Relaxed structures: I41/amd TbAsO4(110) on P63mc ZnO(10-10)

1 cell of TbAsO4(110) on 2 of ZnO(10-10), with [1-11] along [1-21-3]; the film is strained by +4.1% and +2.3% in the plane and −4.3% along its normal. The learned potential PET-MAD placed the film on the substrate, for up to three pairs of terminations. DFT then relaxed up to 6 Å on each side of the interface, with the rest of the substrate held and the rest of the film rigid, and the same atoms of each slab alone.

The interface (8 As, 64 O, 8 Tb and 32 Zn atoms), relaxed in r2SCAN+rVV10:
112
Lattice="3.232 5.2019 0 -3.232 5.2019 0 0 0 53.76" pbc="T T F"
O -1.619 3.217 6.675
O 1.613 3.217 6.675
Zn -1.623 5.027 6.999
Zn 1.609 5.027 6.999
Zn -0.003 2.608 7.477
Zn -0.003 7.809 7.477
O -0.007 0.644 7.604
O -0.007 5.846 7.604
O -0.001 3.235 9.433
O -0.001 8.436 9.433
Zn -0.002 5.194 9.506
Zn -0.002 10.396 9.506
Zn -1.617 2.624 10.351
Zn 1.615 2.625 10.351
O -1.617 5.846 10.383
O 1.615 5.846 10.383
O -1.616 3.228 12.237
O 1.616 3.228 12.237
Zn -1.616 5.204 12.237
Zn 1.616 5.204 12.237
O 0 0.627 13.17
Zn 0 2.603 13.17
O 0 5.829 13.17
Zn 0 7.805 13.17
Zn 0 0.002 15.036
O 0 3.228 15.036
Zn 0 5.204 15.036
O 0 8.43 15.036
Zn -1.616 2.603 15.969
Zn 1.616 2.603 15.969
O -1.616 5.829 15.969
O 1.616 5.829 15.969
O -1.616 3.228 17.835
O 1.616 3.228 17.835
Zn -1.616 5.204 17.835
Zn 1.616 5.204 17.835
O 0 0.627 18.768
Zn 0 2.603 18.768
O 0 5.829 18.768
Zn 0 7.805 18.768
Zn 0 0.002 20.634
O 0 3.228 20.634
Zn 0 5.204 20.634
O 0 8.43 20.634
Zn -1.616 2.603 21.567
Zn 1.616 2.603 21.567
O -1.616 5.829 21.567
O 1.616 5.829 21.567
O -1.617 3.268 23.421
Zn 1.623 5.162 23.4
O 1.595 3.19 23.451
Zn -1.613 5.25 23.465
O -0.04 0.662 24.315
Zn 0.025 7.748 24.28
Zn -0.051 2.629 24.391
O 0.052 5.79 24.371
O -0.024 8.38 26.147
Zn 3.179 5.142 26.162
O -0.043 3.266 26.328
Zn 0.109 5.26 26.31
O -1.644 5.774 26.82
Zn -1.641 7.599 26.767
Zn 1.527 7.856 27.249
O 1.75 5.851 27.309
O -2.325 3.912 28.688
O -0.246 6.187 28.959
As -1.354 5.054 29.488
Tb 1.796 5.154 29.51
O -0.173 4.079 30.309
O -2.593 5.908 30.316
O -0.888 8.554 30.9
O 1.457 6.791 30.985
Tb 0.284 2.455 31.843
As 0.263 7.692 31.79
O -1.895 3.443 32.69
O -0.814 6.719 32.672
O 0.806 4.129 33.342
O -0.256 0.82 33.362
Tb -1.345 5.071 34.217
As 1.887 5.072 34.238
O 0.726 5.923 35.145
O -0.184 9.424 35.146
O -0.889 3.322 35.673
O -1.8 6.822 35.673
As 0.27 2.469 36.581
Tb 0.271 7.673 36.604
O -0.793 1.495 37.477
O 1.331 3.447 37.477
O -2.407 4.096 38.124
O -0.284 6.049 38.125
As -1.345 5.072 39.021
Tb 1.887 5.071 39
O -0.184 4.222 39.929
O -2.506 5.923 39.928
O 1.432 6.822 40.456
O -0.889 8.524 40.457
Tb 0.271 2.471 41.388
As 0.27 7.671 41.364
O -1.875 3.405 42.267
O -0.819 6.739 42.267
O -0.247 0.791 42.869
O 0.786 4.152 42.869
Tb -1.346 5.072 43.776
As 1.885 5.073 43.758
O 0.772 5.999 44.642
O -0.232 9.348 44.641
O -0.787 3.482 45.298
O -1.906 6.663 45.299
Tb 0.27 7.675 46.013
As 0.27 2.472 46.254
O -1.004 1.74 47.083
O 1.542 3.206 47.081

The strained slab of I41/amd TbAsO4(110) alone (8 As, 32 O and 8 Tb atoms), relaxed in r2SCAN+rVV10:
48
Lattice="3.232 5.2019 0 -3.232 5.2019 0 0 0 32" pbc="T T F"
O -2.612 4.333 6.715
O -0.082 5.806 6.715
As -1.348 5.07 7.549
Tb 1.884 5.069 7.758
O -0.296 4.057 8.499
O -2.399 6.082 8.5
O 1.388 6.746 9.153
O -0.851 8.594 9.152
Tb 0.269 2.469 10.028
As 0.268 7.67 10.034
O -1.867 3.389 10.925
O -0.828 6.75 10.925
O -0.26 0.8 11.534
O 0.798 4.137 11.534
Tb -1.347 5.068 12.414
As 1.885 5.07 12.436
O 0.723 5.921 13.343
O -0.186 9.421 13.344
O -0.891 3.319 13.871
O -1.802 6.82 13.871
As 0.268 2.467 14.779
Tb 0.269 7.671 14.802
O -0.795 1.493 15.675
O 1.329 3.445 15.675
O -2.409 4.094 16.322
O -0.286 6.047 16.323
As -1.347 5.07 17.219
Tb 1.885 5.068 17.198
O -0.186 4.22 18.127
O -2.509 5.921 18.126
O 1.43 6.82 18.654
O -0.891 8.521 18.654
Tb 0.269 2.469 19.585
As 0.268 7.669 19.562
O -1.877 3.402 20.465
O -0.821 6.737 20.465
O -0.249 0.789 21.067
O 0.783 4.15 21.066
Tb -1.348 5.069 21.974
As 1.883 5.071 21.956
O 0.769 5.997 22.84
O -0.235 9.346 22.838
O -0.789 3.479 23.496
O -1.908 6.661 23.496
Tb 0.268 7.673 24.211
As 0.268 2.469 24.452
O -1.006 1.738 25.28
O 1.54 3.204 25.279
